Computed properties of Sr2Ag4Si3 (I-4m2)

This crystal was modelled from Sr2Pt4Si3 (I-4m2; itself a constructed crystal) by replacing Pt by Ag.

The geometry is from r2SCAN (VASP, 450 eV cutoff) under symmetry constraints. Values from PBEsol (VASP) and the machine-learned potential PET-OMat-S follow a separate relaxation.

Computing times, on virtual CPUs of a shared Intel Xeon server
Method | k-points | One run
r2SCAN (VASP) | 7×7×7 | 2.9 min on 6 CPUs
PBEsol (VASP) | 7×7×7 | 2.4 min on 1 CPU
LAK (VASP) | 7×7×7 | 7.7 min on 1 CPU
OFR2 (VASP) | 7×7×7 | 4.2 min on 2 CPUs
PET-OMat-S | n/a | under 1 s on 1 CPU
One run is the wall time to compute the 9-atom cell from scratch, at fixed geometry with those k-points, plus any analysis of its bands, orbitals and charges, which differs between methods.

The density of states is a broadened average over interpolated bands, and can be 20% or more from the value at the Fermi level itself.

Formation energy (eV/atom): r2SCAN gives −0.275, PBEsol gives −0.295, PET-OMat-S gives −0.240
Volume per atom (Å³): r2SCAN gives 22.16, PBEsol gives 21.47, PET-OMat-S gives 22.63
Bulk modulus (GPa): PET-OMat-S gives 59
Density of states at E_F (states/eV per atom): r2SCAN gives 0.29, PBEsol gives 0.32

It has no band gap in r2SCAN, and the states at the Fermi level are mainly Si p and Ag p. With 10×10×10 k-points in place of 7×7×7, r2SCAN gives a density of states at E_F of 0.32 states/eV per atom.

At 0 K, PET-OMat-S finds no imaginary vibration in a supercell of 36 atoms.

The crystal is tetragonal (I-4m2). Its primitive cell in POSCAR format:
Sr2Ag4Si3
1.0
0 -4.4255 0
-4.4255 0 0
2.2128 -2.2128 -10.181
Si Sr Ag
3 2 4
Direct
0.25 0.25 0.5
0.4321 0.5679 0.1357
0.5679 0.4321 0.8643
0.1318 0.8682 0.7364
0.8682 0.1318 0.2636
0.305 0.695 0.3901
0.695 0.305 0.6099
0.5002 0.9998 0.9997
0.9998 0.5002 0.0003